Relaxed structures from a DFT study of Sn on Al's site in Al7BN8 (Cm)

They can include metastable forms and reference structures, such as a clean host or a free molecule. Learned potentials proposed many of the starting structures, and made any amorphous part.

A periodic cell (Al41B6N48Sn, charge +1), relaxed in r2SCAN:
96
Lattice="9.7657 0 0.0055 4.8829 -9.1373 0.0027 -0.0177 0 -10.5579" pbc="T T T"
Al 4.998 -6.097 -10.544
N 12.894 -6.076 -10.542
N 8.011 -3.067 -10.545
Al 9.881 -3.046 -10.542
N 2.984 -0.002 -10.527
Sn 5.025 -0.003 -10.546
N 5.442 -7.644 -9.63
Al 7.311 -7.619 -9.62
N 10.42 -7.463 -9.565
Al 12.312 -7.55 -9.614
Al 2.484 -4.599 -9.641
N 5.493 -4.57 -9.633
N 10.375 -4.571 -9.63
Al 7.368 -4.544 -9.638
N 5.537 -1.68 -9.567
Al 7.429 -1.594 -9.617
Al 2.429 -1.523 -9.623
N 10.326 -1.498 -9.628
Al 4.952 -4.595 -7.855
Al 9.835 -4.547 -7.853
N 7.915 -7.74 -7.803
Al 4.948 -7.606 -7.837
Al 9.827 -7.598 -7.804
N 12.806 -7.487 -7.776
N 3.037 -4.699 -7.8
N 7.92 -4.443 -7.798
N 7.923 -1.656 -7.78
Al 4.944 -1.544 -7.806
Al 9.832 -1.536 -7.835
N 3.032 -1.401 -7.805
N 5.544 -6.097 -6.988
Al 7.38 -6.086 -6.976
N 10.591 -6.072 -7.001
B 12.219 -6.083 -6.983
Al 2.497 -3.056 -6.978
N 5.708 -3.07 -7.004
B 7.337 -3.059 -6.986
N 10.427 -3.045 -6.985
N 0.824 -0.003 -7.014
B 2.446 -0.003 -6.997
N 5.538 -0.003 -7.013
Al 7.38 -0.003 -6.98
N 12.749 -6.085 -5.394
N 7.865 -3.057 -5.397
N 2.982 -0.002 -5.41
Al 4.88 -6.093 -5.275
N 8.021 -6.094 -5.254
Al 9.896 -6.075 -5.256
Al 5.012 -3.067 -5.258
N 3.138 -3.048 -5.257
Al 9.763 -3.049 -5.272
Al 0.127 -0.003 -5.258
Al 4.88 -0.002 -5.29
N 8.016 -0.003 -5.257
N 5.499 -7.592 -4.363
Al 7.374 -7.585 -4.378
N 10.385 -7.634 -4.388
Al 12.266 -7.644 -4.376
Al 7.38 -4.608 -4.362
Al 2.497 -4.535 -4.365
Al 2.492 -1.557 -4.381
N 5.503 -1.508 -4.391
Al 7.384 -1.499 -4.379
N 10.382 -1.55 -4.359
N 5.5 -4.601 -4.349
N 10.383 -4.541 -4.347
Al 4.962 -7.622 -2.591
Al 9.828 -7.569 -2.635
Al 4.961 -4.564 -2.579
Al 9.844 -4.579 -2.576
Al 4.946 -1.573 -2.639
Al 9.845 -1.521 -2.588
N 12.817 -7.741 -2.527
N 7.922 -7.497 -2.522
N 7.926 -4.702 -2.515
N 3.043 -4.44 -2.518
N 3.039 -1.645 -2.525
N 7.934 -1.402 -2.53
N 5.745 -0.003 -1.89
B 7.386 -0.001 -1.77
N 5.714 -6.096 -1.736
B 7.338 -6.091 -1.723
N 10.426 -6.102 -1.71
Al 12.27 -6.093 -1.705
B 2.454 -3.052 -1.725
N 5.544 -3.041 -1.714
Al 7.388 -3.049 -1.707
N 10.597 -3.047 -1.733
N 0.634 -0.002 -1.722
Al 2.461 -0.002 -1.739
N 7.867 -6.104 -0.116
N 2.983 -3.039 -0.118
N 7.824 -0.003 -0.128
Al 9.758 -6.035 -0.001
Al 4.875 -3.107 -0.004
Al 9.747 -0.002 -0.002

A periodic cell (Al41B6N48Sn, charge -1), relaxed in r2SCAN:
96
Lattice="9.7657 0 0.0055 4.8829 -9.1373 0.0027 -0.0177 0 -10.5579" pbc="T T T"
Al 4.986 -6.098 -10.537
N 12.882 -6.103 -10.536
N 8 -3.041 -10.54
Al 9.869 -3.045 -10.533
Al 9.736 -0.002 -10.47
N 2.859 -0.003 -10.4
N 7.92 -0.004 -10.227
Al 2.483 -4.603 -9.664
N 5.488 -4.557 -9.653
Al 7.366 -4.541 -9.662
N 5.456 -7.589 -9.591
Al 7.306 -7.612 -9.58
N 10.371 -4.585 -9.65
N 10.339 -1.551 -9.588
Al 2.424 -1.531 -9.583
Al 12.277 -7.562 -9.54
N 10.391 -7.483 -9.537
N 5.508 -1.657 -9.543
Al 7.393 -1.582 -9.544
Al 4.944 -4.586 -7.877
Al 9.828 -4.554 -7.873
N 7.903 -7.733 -7.757
Al 4.925 -7.588 -7.83
Al 9.814 -7.606 -7.809
N 3.03 -4.681 -7.818
N 7.914 -4.463 -7.815
Al 9.807 -1.553 -7.828
Al 4.933 -1.535 -7.814
N 3.023 -1.413 -7.76
N 12.787 -7.425 -7.71
N 7.903 -1.717 -7.714
N 5.531 -6.078 -6.981
Al 7.366 -6.08 -6.971
N 10.579 -6.056 -7.008
B 12.219 -6.085 -6.974
Al 2.483 -3.063 -6.973
N 5.697 -3.084 -7.011
B 7.337 -3.059 -6.977
N 10.415 -3.061 -6.978
N 0.804 -0.001 -7.019
B 2.442 -0.003 -6.991
N 5.537 -0.002 -7.011
Al 7.376 -0.003 -7.008
N 12.748 -6.065 -5.392
N 7.866 -3.079 -5.395
N 2.986 -0.004 -5.406
Al 4.878 -6.1 -5.266
N 8.002 -6.072 -5.251
Al 9.869 -6.039 -5.282
N 3.121 -3.071 -5.253
Al 4.987 -3.102 -5.284
Al 9.762 -3.042 -5.263
Al 0.126 -0.001 -5.262
Al 4.883 -0.002 -5.295
N 8.012 -0.002 -5.281
N 5.461 -1.56 -4.453
N 5.532 -7.598 -4.379
Al 7.398 -7.587 -4.383
N 10.342 -7.58 -4.45
Al 12.225 -7.629 -4.435
Al 2.515 -1.557 -4.385
Al 7.344 -1.514 -4.439
N 10.414 -1.542 -4.377
N 5.496 -4.61 -4.342
Al 7.374 -4.601 -4.346
Al 2.491 -4.542 -4.348
N 10.379 -4.531 -4.338
N 12.92 -7.7 -2.646
Al 5.034 -7.625 -2.593
Al 9.836 -7.615 -2.636
Al 4.966 -4.551 -2.57
Al 9.849 -4.589 -2.567
Al 4.953 -1.528 -2.64
Al 9.919 -1.516 -2.591
N 8.039 -1.445 -2.649
N 7.908 -7.493 -2.528
N 7.933 -4.692 -2.505
N 3.051 -4.454 -2.508
N 3.025 -1.651 -2.531
N 6.019 -0.002 -2.447
B 7.406 -0.006 -2.433
N 5.723 -6.082 -1.731
B 7.347 -6.087 -1.706
N 10.445 -6.122 -1.73
Al 12.291 -6.138 -1.712
B 2.465 -3.056 -1.707
N 10.605 -3.057 -1.727
N 5.563 -3.019 -1.732
Al 7.408 -3.006 -1.715
N 0.646 -0.002 -1.683
Al 2.507 -0.003 -1.639
Sn 9.893 -9.136 -0.155
N 7.879 -6.1 -0.117
N 2.997 -3.044 -0.121
Al 9.774 -6.088 -0.003
Al 4.892 -3.055 -0.006

A periodic cell (Al41B6N48Sn, atomic moments summing to 0.6 μB), relaxed in r2SCAN:
96
Lattice="9.7657 0 0.0055 4.8829 -9.1373 0.0027 -0.0177 0 -10.5579" pbc="T T T"
Al 4.999 -6.105 -10.538
N 12.893 -6.098 -10.541
N 8.01 -3.044 -10.544
Al 9.882 -3.037 -10.535
N 2.973 -0.003 -10.475
Al 9.701 -0.003 -10.476
N 7.872 -0.003 -10.247
Al 2.487 -4.6 -9.66
N 5.494 -4.565 -9.651
Al 7.37 -4.543 -9.657
N 5.475 -7.615 -9.607
Al 7.332 -7.625 -9.609
N 10.376 -4.576 -9.648
N 5.527 -1.681 -9.551
Al 2.45 -1.519 -9.612
N 10.359 -1.526 -9.604
N 10.411 -7.457 -9.544
Al 12.3 -7.539 -9.529
Al 7.417 -1.603 -9.533
Al 4.955 -4.587 -7.872
Al 9.839 -4.553 -7.869
N 7.912 -7.739 -7.779
Al 4.948 -7.592 -7.835
Al 9.82 -7.6 -7.811
N 3.041 -4.682 -7.817
N 7.925 -4.461 -7.815
Al 4.94 -1.54 -7.815
Al 9.831 -1.549 -7.832
N 3.032 -1.405 -7.781
N 12.806 -7.427 -7.71
N 7.922 -1.716 -7.714
N 5.545 -6.082 -6.984
Al 7.378 -6.084 -6.978
N 10.589 -6.062 -7.006
B 12.231 -6.081 -6.975
Al 2.495 -3.059 -6.98
N 5.706 -3.077 -7.009
B 7.349 -3.063 -6.979
N 10.427 -3.058 -6.981
N 0.815 -0.001 -7.018
B 2.448 -0.003 -6.998
N 5.544 -0.001 -7.022
Al 7.387 -0.003 -7.012
N 12.756 -6.059 -5.394
N 7.873 -3.085 -5.397
N 2.985 -0.003 -5.409
Al 4.886 -6.092 -5.273
N 8.011 -6.086 -5.252
Al 9.88 -6.052 -5.278
N 3.129 -3.056 -5.254
Al 4.998 -3.09 -5.281
Al 9.768 -3.05 -5.27
Al 0.125 -0.001 -5.267
Al 4.882 -0.002 -5.305
N 8.015 -0.002 -5.283
Al 12.246 -7.622 -4.453
Al 7.363 -1.522 -4.457
N 5.509 -7.597 -4.368
Al 7.38 -7.589 -4.385
N 10.367 -7.605 -4.433
Al 7.375 -4.609 -4.354
Al 2.492 -4.535 -4.356
Al 2.496 -1.554 -4.388
N 5.485 -1.536 -4.437
N 10.391 -1.543 -4.366
N 5.497 -4.604 -4.343
N 10.38 -4.538 -4.34
Al 9.812 -7.569 -2.665
Al 4.929 -1.575 -2.67
N 12.845 -7.737 -2.627
Al 4.987 -7.632 -2.591
Al 4.96 -4.564 -2.573
Al 9.842 -4.579 -2.571
Al 9.872 -1.511 -2.588
N 7.964 -1.408 -2.629
N 7.91 -7.504 -2.529
N 7.924 -4.692 -2.511
N 3.042 -4.454 -2.514
N 3.027 -1.641 -2.533
B 7.314 -0.006 -2.349
N 5.863 -0.003 -2.192
N 5.712 -6.093 -1.737
B 7.34 -6.086 -1.71
N 10.432 -6.113 -1.728
Al 12.275 -6.126 -1.707
B 2.457 -3.058 -1.712
N 5.549 -3.029 -1.73
Al 7.392 -3.019 -1.71
N 10.595 -3.047 -1.734
N 0.617 -0.002 -1.68
Al 2.468 -0.004 -1.678
Sn 10.013 -9.135 -0.087
N 7.875 -6.1 -0.127
N 2.992 -3.044 -0.13
Al 9.768 -6.062 -0.005
Al 4.884 -3.079 -0.008

A periodic cell (Al104B15N120Sn, charge +1), relaxed in r2SCAN:
240
Lattice="9.7746 -9.1373 5.2844 -9.7746 -9.1373 -5.2844 4.8652 -9.1373 -10.5552" pbc="T T T"
Al 0.053 -22.854 -13.137
Al 0.066 -19.79 -13.132
N -1.859 -19.665 -13.078
Al 0.128 -16.757 -13.096
Al -4.88 -16.736 -13.098
Al 0.067 -13.687 -13.132
N -1.802 -16.877 -12.933
N 0.808 -21.323 -12.29
N 0.661 -18.288 -12.258
N -4.236 -15.23 -12.274
N 0.818 -15.213 -12.278
B -2.446 -18.302 -12.224
Al -2.399 -15.189 -12.211
N 2.967 -21.322 -10.674
N -1.916 -18.286 -10.658
N 2.97 -15.226 -10.672
N -1.919 -12.182 -10.679
Al 4.864 -21.314 -10.554
Al -4.904 -15.225 -10.55
Al 4.868 -15.228 -10.552
Al -0.019 -12.182 -10.554
N 3.091 -24.359 -10.537
Al 0.115 -21.319 -10.533
Al -0.012 -18.28 -10.543
N 3.127 -18.274 -10.527
N -1.756 -15.22 -10.504
Al 0.122 -15.222 -10.518
N 3.125 -12.178 -10.531
N 5.353 -25.908 -9.632
Al 2.467 -22.869 -9.64
N 5.49 -22.821 -9.635
N 0.605 -19.775 -9.63
Al 2.485 -19.765 -9.641
N 5.488 -19.823 -9.632
N 0.602 -16.778 -9.633
Al 2.485 -16.783 -9.641
N -4.28 -16.724 -9.639
Al -2.4 -16.719 -9.631
N 5.485 -16.725 -9.633
N -4.281 -13.729 -9.637
Al -2.4 -13.728 -9.627
N 0.606 -13.674 -9.63
Al 2.487 -13.669 -9.641
N 5.486 -13.73 -9.632
N 0.594 -10.685 -9.635
Al 2.468 -10.697 -9.64
N 5.492 -10.627 -9.638
Al 4.943 -22.854 -7.854
Al 0.066 -19.809 -7.853
Al 4.946 -19.785 -7.854
Al 9.829 -19.807 -7.852
Al 4.946 -16.762 -7.856
Al 0.066 -16.739 -7.853
Al 9.823 -16.74 -7.855
Al -4.819 -13.695 -7.859
Al 0.066 -13.714 -7.853
Al 4.947 -13.693 -7.854
Al -4.813 -10.679 -7.871
Al 4.948 -10.67 -7.856
Al 0.062 -10.649 -7.856
N 3.028 -22.971 -7.8
N 7.92 -22.721 -7.797
N 7.911 -19.923 -7.796
N 3.03 -19.672 -7.798
N 3.029 -16.877 -7.798
N -1.851 -16.626 -7.794
N 7.908 -16.626 -7.797
N -1.851 -13.829 -7.792
N 7.911 -13.829 -7.798
N 3.031 -13.578 -7.798
N -6.731 -10.802 -7.824
N 3.033 -10.779 -7.801
N -1.852 -10.535 -7.801
N 3.004 -7.49 -7.791
N 0.654 -21.32 -6.991
Al 2.493 -21.32 -6.984
N 5.7 -21.322 -7.014
B 7.328 -21.31 -6.988
N 10.42 -21.315 -6.984
N 0.816 -18.274 -7.013
B 2.446 -18.273 -6.997
N 5.535 -18.273 -6.993
Al 7.375 -18.273 -6.978
N 10.574 -18.273 -7.012
N -4.068 -15.228 -7.016
B -2.437 -15.229 -6.993
N 0.654 -15.227 -6.991
Al 2.494 -15.228 -6.983
N 5.698 -15.228 -7.014
B 7.326 -15.229 -6.994
N 10.408 -15.229 -6.99
B -7.318 -12.197 -7.01
N -4.228 -12.183 -6.997
Al -2.387 -12.182 -6.98
N 0.818 -12.181 -7.013
B 2.447 -12.181 -6.998
N 5.537 -12.179 -6.994
Al 7.377 -12.187 -6.974
N -4.058 -9.138 -7.037
B -2.43 -9.137 -7.013
N 0.642 -9.139 -6.987
Al 2.478 -9.144 -6.975
N 5.704 -9.13 -7.008
N 2.975 -18.274 -5.398
N 12.716 -18.278 -5.393
N -1.908 -15.228 -5.397
N 7.854 -15.229 -5.397
N -6.783 -12.206 -5.409
N 2.975 -12.177 -5.404
N -1.923 -9.136 -5.398
N 2.972 -6.091 -5.399
N 3.132 -21.327 -5.261
Al 5.008 -21.321 -5.256
Al 0.126 -18.273 -5.256
Al 4.875 -18.274 -5.278
N 8.012 -18.273 -5.254
Al 9.887 -18.274 -5.252
Al 14.593 -18.305 -5.291
Al -0.01 -15.229 -5.277
N 3.132 -15.226 -5.257
Al 5.009 -15.226 -5.258
Al 9.752 -15.227 -5.273
Al -4.882 -12.193 -5.28
N -1.746 -12.185 -5.257
Al 0.129 -12.182 -5.257
Al 4.874 -12.182 -5.278
N 8.013 -12.181 -5.25
N -6.574 -9.256 -5.33
Al -4.684 -9.165 -5.277
Al -0.017 -9.134 -5.271
N 3.13 -9.135 -5.255
Al 0.12 -6.091 -5.253
Al 5.005 -9.137 -5.244
N 0.613 -19.821 -4.358
Al 2.493 -19.836 -4.381
N 5.495 -19.772 -4.361
Al 7.376 -19.762 -4.364
Al -2.392 -16.783 -4.367
N 5.493 -16.776 -4.359
Al 7.375 -16.783 -4.364
N 0.613 -16.725 -4.355
Al 2.493 -16.717 -4.374
N 10.366 -16.725 -4.351
Al 12.239 -16.718 -4.359
N -4.269 -13.684 -4.358
Al -2.389 -13.674 -4.367
N 0.612 -13.731 -4.359
Al 2.492 -13.73 -4.381
N 5.496 -13.677 -4.361
Al 7.377 -13.675 -4.364
N 10.367 -13.73 -4.35
Al -7.272 -10.688 -4.369
N -4.255 -10.701 -4.352
Al -2.375 -10.703 -4.357
N 5.492 -10.687 -4.354
N 0.609 -10.632 -4.357
Al 2.491 -10.626 -4.365
Sn -7.24 -7.635 -4.352
N -4.302 -7.587 -4.357
Al -2.387 -7.58 -4.363
N 0.606 -7.639 -4.356
Al 2.488 -7.646 -4.364
N 0.607 -4.543 -4.357
Al 2.489 -4.537 -4.366
Al 7.372 -10.701 -4.347
Al 0.071 -16.762 -2.581
Al 9.84 -16.763 -2.57
Al 4.963 -16.736 -2.583
Al 0.071 -13.687 -2.585
Al 4.962 -13.71 -2.587
Al 9.836 -13.69 -2.572
Al 0.08 -10.67 -2.577
Al 4.956 -10.645 -2.576
Al 0.072 -7.603 -2.579
Al 4.956 -7.625 -2.575
Al 0.078 -4.581 -2.577
N -1.845 -16.876 -2.52
N 7.925 -16.877 -2.519
N 3.039 -16.62 -2.517
N 3.039 -13.823 -2.539
N -1.843 -13.581 -2.521
N 7.922 -13.576 -2.517
N -1.836 -10.789 -2.517
N 7.923 -10.786 -2.51
N 3.039 -10.53 -2.523
N 3.039 -7.739 -2.521
N -1.852 -7.488 -2.519
N -1.838 -4.69 -2.515
N 3.038 -4.448 -2.522
Al 2.501 -18.301 -1.755
B 2.455 -15.2 -1.771
N 0.664 -18.274 -1.711
Al -2.396 -15.227 -1.713
N 0.828 -15.225 -1.735
N 5.559 -15.223 -1.729
Al 7.399 -15.226 -1.707
N 10.581 -15.225 -1.725
B 12.207 -15.226 -1.707
B -2.427 -12.185 -1.716
N 0.664 -12.184 -1.713
Al 2.503 -12.174 -1.708
N 5.707 -12.181 -1.734
B 7.339 -12.179 -1.713
Al -2.365 -9.147 -1.696
N 0.822 -9.135 -1.735
B 2.454 -9.133 -1.72
N 5.543 -9.136 -1.711
Al 7.384 -9.136 -1.694
B -2.418 -6.08 -1.709
N 0.659 -6.094 -1.714
Al 2.5 -6.094 -1.703
Al -2.379 -3.041 -1.701
N 0.827 -3.045 -1.736
N 3.039 -15.114 -0.186
N 7.869 -12.178 -0.116
N 2.984 -9.13 -0.123
Al 0.079 -15.193 0.001
Al 4.946 -15.192 -0.01
N 8.012 -15.226 0.029
N 3.149 -12.158 0.017
Al 5.027 -12.17 0.025
Al 9.767 -12.181 0.008
Al 0.138 -9.137 0.024
Al 4.884 -9.133 0.005
N 8.024 -9.136 0.03
N 3.142 -6.097 0.021
Al 5.019 -6.093 0.027
Al 0.134 -3.049 0.021
N 5.52 -13.714 0.932
Al 7.401 -13.726 0.924
Al 2.501 -13.617 0.921
Al 2.503 -10.675 0.912
N 5.506 -10.628 0.927
Al 7.386 -10.625 0.919
Al 2.5 -7.582 0.913
N 5.503 -7.64 0.925
Al 2.501 -4.615 0.913
Al 9.847 -10.653 2.701
N 7.931 -10.531 2.765
B 7.334 -9.136 3.56

A periodic cell (Al104B15N120Sn, charge -1), relaxed in r2SCAN:
240
Lattice="9.7746 -9.1373 5.2844 -9.7746 -9.1373 -5.2844 4.8652 -9.1373 -10.5552" pbc="T T T"
Al 0.052 -22.856 -13.144
Al 0.058 -19.799 -13.132
N -1.851 -19.737 -13.06
Al -4.862 -16.752 -13.107
Al 0.063 -16.782 -13.096
Al 0.02 -13.697 -13.142
N -1.797 -17.093 -12.758
N 0.811 -21.332 -12.294
N 0.672 -18.307 -12.255
N -4.229 -15.239 -12.284
Al -2.362 -15.23 -12.347
N 0.812 -15.226 -12.29
B -2.408 -18.336 -12.155
N 2.975 -21.324 -10.687
N 2.967 -15.229 -10.682
N 3.096 -24.357 -10.554
N -1.927 -18.349 -10.559
Al -4.886 -15.23 -10.57
N -1.777 -15.219 -10.551
N -1.925 -12.154 -10.65
Al -0.03 -12.177 -10.565
Al 0.116 -21.328 -10.537
Al -0.028 -18.297 -10.547
N 3.13 -18.279 -10.536
Al 0.093 -15.231 -10.543
N 3.123 -12.181 -10.545
Al 2.491 -19.774 -9.651
Al 2.476 -16.788 -9.66
Al -2.401 -16.722 -9.657
Al -2.407 -13.732 -9.663
N 0.595 -13.679 -9.651
Al 2.475 -13.672 -9.662
Al 2.475 -10.692 -9.657
N 5.339 -25.911 -9.639
Al 2.485 -22.872 -9.648
N 5.492 -22.83 -9.648
N 0.613 -19.789 -9.632
N 5.483 -19.826 -9.64
N 0.595 -16.783 -9.649
N -4.285 -16.73 -9.642
N 5.486 -16.725 -9.644
N -4.29 -13.727 -9.646
N 5.485 -13.729 -9.645
N 0.598 -10.681 -9.644
N 5.486 -10.628 -9.635
Al 4.97 -22.859 -7.864
Al 0.066 -19.82 -7.86
Al 4.948 -19.785 -7.862
Al 9.821 -19.807 -7.859
Al 4.941 -16.763 -7.869
Al 0.055 -16.743 -7.873
Al 9.825 -16.742 -7.863
Al -4.822 -13.689 -7.869
Al 0.055 -13.713 -7.876
Al 4.94 -13.697 -7.869
Al -4.827 -10.661 -7.864
Al 4.946 -10.673 -7.853
Al 0.056 -10.642 -7.87
N 3.035 -22.972 -7.803
N 7.913 -19.88 -7.798
N 3.03 -19.675 -7.806
N 3.023 -16.88 -7.818
N -1.861 -16.623 -7.803
N 7.91 -16.621 -7.805
N -1.862 -13.827 -7.808
N 7.911 -13.846 -7.802
N 3.023 -13.578 -7.822
N -6.743 -10.77 -7.803
N 3.023 -10.781 -7.817
N -1.859 -10.524 -7.805
N 3.006 -7.49 -7.79
N 7.898 -22.582 -7.722
N 0.657 -21.326 -6.991
Al 2.5 -21.324 -6.985
N 5.685 -21.304 -7.009
B 7.339 -21.296 -6.985
N 10.416 -21.318 -6.995
N 0.808 -18.278 -7.028
B 2.443 -18.283 -7.013
N 5.53 -18.267 -7.002
Al 7.372 -18.26 -6.984
N 10.577 -18.272 -7.021
N -4.074 -15.225 -7.026
B -2.442 -15.229 -7.01
N 0.644 -15.228 -7.017
Al 2.485 -15.229 -7.015
N 5.697 -15.231 -7.03
B 7.333 -15.233 -7.011
N 10.413 -15.232 -7.001
B -7.324 -12.169 -7.003
N -4.238 -12.176 -7.004
Al -2.397 -12.176 -6.997
N 0.805 -12.177 -7.035
B 2.441 -12.17 -7.019
N 5.53 -12.194 -7.001
Al 7.373 -12.213 -6.972
N 5.68 -9.163 -6.986
N -4.067 -9.128 -7.027
B -2.435 -9.133 -7.007
N 0.646 -9.139 -6.996
Al 2.486 -9.143 -6.98
N 2.971 -18.278 -5.425
N 12.727 -18.281 -5.411
N -1.919 -15.226 -5.41
N 7.865 -15.235 -5.406
N -6.796 -12.17 -5.405
N 2.968 -12.167 -5.442
N -1.912 -9.132 -5.404
N 2.979 -6.09 -5.399
N 3.127 -21.315 -5.254
Al 5.006 -21.313 -5.259
Al 0.117 -18.277 -5.272
Al 4.871 -18.269 -5.288
N 8.014 -18.266 -5.257
Al 9.891 -18.271 -5.26
Al -0.021 -15.228 -5.301
N 3.126 -15.225 -5.296
Al 5.005 -15.229 -5.275
Al 9.765 -15.232 -5.279
Al -4.898 -12.175 -5.287
N -1.763 -12.177 -5.271
Al 0.112 -12.173 -5.279
Al 4.868 -12.192 -5.288
N -6.625 -9.128 -5.265
Al -4.745 -9.134 -5.265
Al -0.013 -9.133 -5.28
N 3.121 -9.138 -5.253
Al 0.12 -6.089 -5.257
N 8.013 -12.204 -5.245
Al 4.999 -9.15 -5.242
N 0.608 -19.82 -4.365
Al 2.49 -19.822 -4.37
N 5.482 -19.76 -4.356
Al 7.366 -19.75 -4.361
Al -2.399 -16.784 -4.379
N 5.5 -16.774 -4.376
Al 7.378 -16.779 -4.37
N 0.6 -16.725 -4.387
Al 2.482 -16.72 -4.413
N 10.383 -16.727 -4.357
Al 12.27 -16.719 -4.368
N -4.281 -13.676 -4.37
Al -2.399 -13.669 -4.381
N 0.593 -13.725 -4.396
Al 2.473 -13.716 -4.444
N 5.503 -13.687 -4.379
Al 7.378 -13.693 -4.365
N 10.378 -13.736 -4.352
N -4.272 -10.685 -4.362
Al -2.393 -10.689 -4.372
N 0.605 -10.635 -4.367
Al 2.487 -10.63 -4.37
N -4.286 -7.586 -4.358
Al -2.402 -7.581 -4.367
N 0.609 -7.637 -4.361
Al 2.492 -7.643 -4.368
N 0.612 -4.543 -4.358
Al 2.495 -4.534 -4.368
N 5.472 -10.708 -4.344
Al 7.356 -10.743 -4.314
Al -7.271 -10.613 -4.349
Sn -7.207 -7.38 -4.216
N 3.036 -13.76 -2.657
Al 0.068 -16.754 -2.604
Al 9.847 -16.762 -2.58
Al 4.953 -16.733 -2.601
N 3.041 -16.633 -2.604
Al 0.063 -13.684 -2.612
Al 4.95 -13.713 -2.607
Al 9.841 -13.695 -2.576
Al 0.076 -10.675 -2.586
Al 4.94 -10.655 -2.57
Al 0.07 -7.602 -2.583
Al 4.954 -7.625 -2.584
Al 0.072 -4.576 -2.581
N -1.851 -16.878 -2.538
N 7.93 -16.877 -2.524
N -1.852 -13.577 -2.542
N 7.928 -13.584 -2.52
N -1.837 -10.792 -2.533
N 7.92 -10.808 -2.491
N 3.027 -10.529 -2.52
N 3.037 -7.734 -2.523
N -1.847 -7.492 -2.526
N -1.842 -4.693 -2.526
N 3.036 -4.436 -2.521
B 2.484 -15.153 -1.858
N 0.798 -15.214 -1.792
N 5.566 -15.225 -1.75
N 0.659 -18.261 -1.727
Al 2.501 -18.238 -1.714
Al -2.388 -15.226 -1.725
Al 7.395 -15.229 -1.709
N 10.586 -15.226 -1.729
B 12.218 -15.23 -1.711
B -2.426 -12.19 -1.727
N 0.66 -12.187 -1.73
Al 2.501 -12.193 -1.707
N 5.702 -12.189 -1.735
B 7.338 -12.187 -1.707
Al -2.367 -9.15 -1.706
N 0.82 -9.136 -1.744
B 2.451 -9.14 -1.724
N 5.539 -9.139 -1.72
Al 7.38 -9.141 -1.706
B -2.432 -6.086 -1.721
N 0.659 -6.089 -1.72
Al 2.5 -6.087 -1.708
Al -2.388 -3.044 -1.714
N 0.821 -3.038 -1.741
N 3.042 -15.06 -0.47
N 7.868 -12.189 -0.113
N 2.979 -9.136 -0.127
Al 0.1 -15.205 -0.022
Al 4.884 -15.201 -0.033
N 8.016 -15.229 0.027
Al 0.017 -12.193 -0.006
N 3.127 -12.191 0.029
Al 4.997 -12.186 0.021
Al 9.766 -12.185 0.007
Al 0.139 -9.141 0.018
Al 4.877 -9.14 -0.003
N 8.015 -9.14 0.021
Al -0.001 -6.091 -0.004
N 3.137 -6.088 0.017
Al 5.013 -6.089 0.015
Al 0.136 -3.039 0.019
Al 2.539 -13.751 0.944
N 5.501 -13.723 0.922
Al 7.375 -13.737 0.92
Al 2.5 -10.702 0.916
N 5.498 -10.635 0.916
Al 7.377 -10.632 0.911
Al 2.499 -7.582 0.906
N 5.494 -7.639 0.912
Al 2.5 -4.596 0.909
Al 9.848 -10.64 2.698
N 7.93 -10.534 2.752
B 7.339 -9.138 3.552
Al 9.757 -9.151 5.267
